Relaxed structures: Im-3m K(110) on I4/mcm CuAl2(110)

5 cells of K(110) on 5 of CuAl2(110), with [1-11] along [001]; the film is strained by +4.8% and −2.7% in the plane and −1.0% along its normal. The learned potential PET-MAD placed the film on the substrate, for up to three pairs of terminations. DFT then relaxed up to 6 Å on each side of the interface, with the rest of the substrate held and the rest of the film rigid, and the same atoms of each slab alone.

The interface (Al60Cu30K20), relaxed in r2SCAN+rVV10:
110
Lattice="4.7912 0 0 -2.3956 21.1777 0 0 0 38.4" pbc="T T F"
Al -0.003 2.121 6.804
Al 2.392 6.357 6.804
Al -0.003 10.592 6.804
Al 2.392 14.828 6.804
Al -0.003 19.064 6.804
Cu 1.197 0.002 7.243
Cu 3.594 0 7.239
Cu 1.199 4.236 7.239
Cu 3.593 4.237 7.243
Cu 1.197 8.473 7.243
Cu 3.594 8.471 7.239
Cu -1.198 12.709 7.243
Cu 1.199 12.707 7.239
Cu -1.197 16.942 7.239
Cu 1.197 16.944 7.243
Al 2.395 2.119 7.952
Al 0 6.355 7.952
Al 2.395 10.59 7.952
Al 0 14.826 7.952
Al 2.395 19.061 7.952
Al -0.001 0.754 9.345
Al -0.002 3.489 9.344
Al 2.394 4.99 9.345
Al 2.394 7.725 9.344
Al -0.001 9.225 9.345
Al -0.002 11.96 9.344
Al 2.394 13.461 9.345
Al 2.394 16.196 9.344
Al -0.001 17.697 9.345
Al -0.002 20.431 9.344
Al 2.396 2.118 10.679
Al 0 6.354 10.679
Al 2.396 10.589 10.679
Al 0 14.825 10.679
Al 2.396 19.061 10.679
Cu 1.198 0 11.431
Cu 3.593 0 11.431
Cu 1.198 4.236 11.431
Cu 3.593 4.236 11.431
Cu 1.198 8.471 11.431
Cu 3.593 8.471 11.431
Cu -1.198 12.707 11.431
Cu 1.198 12.707 11.431
Cu -1.198 16.942 11.431
Cu 1.198 16.942 11.431
Al 0 2.118 12.2
Al 2.396 6.353 12.2
Al 0 10.589 12.2
Al 2.396 14.824 12.2
Al 0 19.06 12.2
Al 2.397 0.776 13.523
Al 2.396 3.458 13.522
Al 0.002 5.012 13.522
Al -0.001 7.694 13.521
Al 2.396 9.248 13.521
Al 2.394 11.93 13.521
Al -0.001 13.484 13.521
Al -0.001 16.166 13.522
Al 2.396 17.72 13.522
Al 2.396 20.401 13.522
Al 0.003 2.117 14.905
Al 2.397 6.352 14.904
Al -0.002 10.589 14.904
Al 2.393 14.825 14.905
Al 0.001 19.06 14.905
Cu 1.2 -0.001 15.625
Cu 3.596 0 15.625
Cu 1.2 4.235 15.624
Cu 3.596 4.234 15.623
Cu 1.197 8.47 15.622
Cu 3.592 8.47 15.623
Cu -1.201 12.707 15.622
Cu 1.195 12.707 15.623
Cu -1.199 16.943 15.624
Cu 1.197 16.943 15.624
Al 2.398 2.117 16.398
Al 0.001 6.353 16.394
Al 2.393 10.589 16.392
Al -0.002 14.825 16.395
Al 2.397 19.06 16.398
Al 0.005 0.728 17.759
Al 0.005 3.508 17.759
Al 2.4 4.963 17.756
Al 2.395 7.744 17.757
Al -0.002 9.2 17.754
Al -0.006 11.981 17.757
Al 2.391 13.437 17.755
Al 2.394 16.218 17.76
Al -0.001 17.672 17.758
Al 0.004 20.452 17.762
K 2.416 2.119 20.137
K 0.01 6.353 20.124
K 2.374 10.59 20.116
K -0.015 14.827 20.127
K 2.402 19.059 20.139
K 2.641 7.872 24.015
K -0.233 12.018 24.012
K 0.316 3.68 24.131
K 2.085 16.206 24.138
K 0.002 20.532 24.161
K 4.073 1.474 27.902
K 2.636 5.71 27.902
K 1.198 9.945 27.902
K -0.239 14.181 27.902
K -1.676 18.417 27.902
K 0.96 3.591 31.607
K -0.477 7.826 31.607
K 2.877 12.062 31.607
K 1.439 16.297 31.607
K 0.002 20.533 31.607

The strained slab of Im-3m K(110) alone (K20), relaxed in r2SCAN+rVV10:
20
Lattice="4.7912 0 0 -2.3956 21.1777 0 0 0 25.6" pbc="T T F"
K 2.859 5.469 7.246
K 4.437 1.266 7.301
K 1.49 9.744 7.289
K 0.086 13.975 7.282
K -1.44 18.159 7.252
K -0.014 20.551 10.943
K 0.983 3.603 10.984
K -0.506 7.821 10.955
K 2.873 12.08 10.965
K 1.436 16.308 10.973
K 4.07 1.467 14.649
K 2.633 5.703 14.649
K 1.195 9.938 14.649
K -0.242 14.174 14.649
K -1.679 18.409 14.649
K 0.957 3.583 18.354
K -0.48 7.819 18.354
K 2.874 12.055 18.354
K 1.436 16.29 18.354
K -0.001 20.526 18.354

The interface (Al60Cu30K20), relaxed in r2SCAN+rVV10:
110
Lattice="4.7912 0 0 -2.3956 21.1777 0 0 0 38.4" pbc="T T F"
Al -0.008 0.748 6.852
Al -0.005 3.498 6.851
Al 2.387 4.984 6.852
Al 2.391 7.733 6.851
Al -0.008 9.219 6.852
Al -0.005 11.969 6.851
Al 2.387 13.455 6.852
Al 2.391 16.204 6.851
Al -0.008 17.69 6.852
Al -0.005 20.44 6.851
Al 2.391 2.121 8.101
Al -0.004 6.357 8.101
Al 2.391 10.592 8.101
Al -0.004 14.828 8.101
Al 2.391 19.064 8.101
Cu 1.195 0.005 8.987
Cu 3.589 0.005 8.989
Cu 1.194 4.24 8.989
Cu 3.59 4.241 8.987
Cu 1.195 8.476 8.987
Cu 3.589 8.476 8.989
Cu -1.201 12.712 8.987
Cu 1.194 12.711 8.989
Cu -1.202 16.947 8.989
Cu 1.195 16.948 8.987
Al -0.006 2.123 9.69
Al 2.39 6.359 9.69
Al -0.005 10.594 9.69
Al 2.39 14.83 9.69
Al -0.005 19.065 9.69
Al 2.392 0.781 11.085
Al 2.393 3.469 11.083
Al -0.003 5.017 11.085
Al -0.002 7.705 11.083
Al 2.392 9.252 11.085
Al 2.393 11.94 11.083
Al -0.003 13.488 11.085
Al -0.002 16.175 11.083
Al 2.392 17.723 11.085
Al 2.393 20.411 11.083
Al 0 2.118 12.41
Al 2.396 6.353 12.41
Al 0 10.589 12.41
Al 2.396 14.824 12.41
Al 0 19.06 12.41
Cu 1.197 0.003 13.173
Cu 3.592 0.004 13.172
Cu 1.196 4.24 13.174
Cu 3.592 4.239 13.176
Cu 1.198 8.473 13.177
Cu 3.593 8.474 13.175
Cu -1.197 12.708 13.176
Cu 1.198 12.709 13.174
Cu -1.198 16.944 13.172
Cu 1.198 16.944 13.173
Al 2.394 2.123 13.925
Al -0.001 6.358 13.931
Al 2.396 10.592 13.931
Al 0.001 14.827 13.928
Al 2.395 19.064 13.922
Al -0.001 0.743 15.281
Al -0.003 3.498 15.284
Al 2.394 4.977 15.288
Al 2.396 7.73 15.288
Al 0.002 9.209 15.289
Al 0.003 11.963 15.284
Al 2.4 13.446 15.285
Al 2.397 16.199 15.281
Al 0.003 17.682 15.28
Al -0.002 20.437 15.278
Al 2.391 2.12 16.587
Al -0.002 6.354 16.599
Al 2.4 10.589 16.597
Al 0.007 14.826 16.593
Al 2.396 19.062 16.582
Cu 1.2 0 17.406
Cu 3.587 -0.001 17.404
Cu 1.19 4.234 17.412
Cu 3.593 4.234 17.415
Cu 1.203 8.47 17.416
Cu 3.59 8.47 17.415
Cu -1.187 12.707 17.408
Cu 1.199 12.707 17.41
Cu -1.199 16.943 17.406
Cu 1.207 16.943 17.405
Al -0.006 2.104 17.763
Al 2.393 6.34 17.778
Al 0.005 10.576 17.775
Al 2.404 14.812 17.772
Al 0 19.048 17.756
K 2.367 2.616 20.178
K -0.01 6.917 20.211
K 2.415 11.215 20.196
K 0.038 15.463 20.187
K 2.388 19.606 20.154
K 4.573 0.611 24.131
K 2.837 4.768 24.14
K 1.688 8.968 24.15
K -0.009 13.131 24.127
K -1.762 17.361 24.135
K 1.237 2.615 27.848
K -0.201 6.85 27.848
K 3.153 11.086 27.848
K 1.716 15.322 27.848
K 0.278 19.557 27.848
K 4.352 0.496 31.554
K 2.915 4.731 31.554
K 1.477 8.967 31.554
K 0.04 13.202 31.554
K -1.397 17.438 31.554
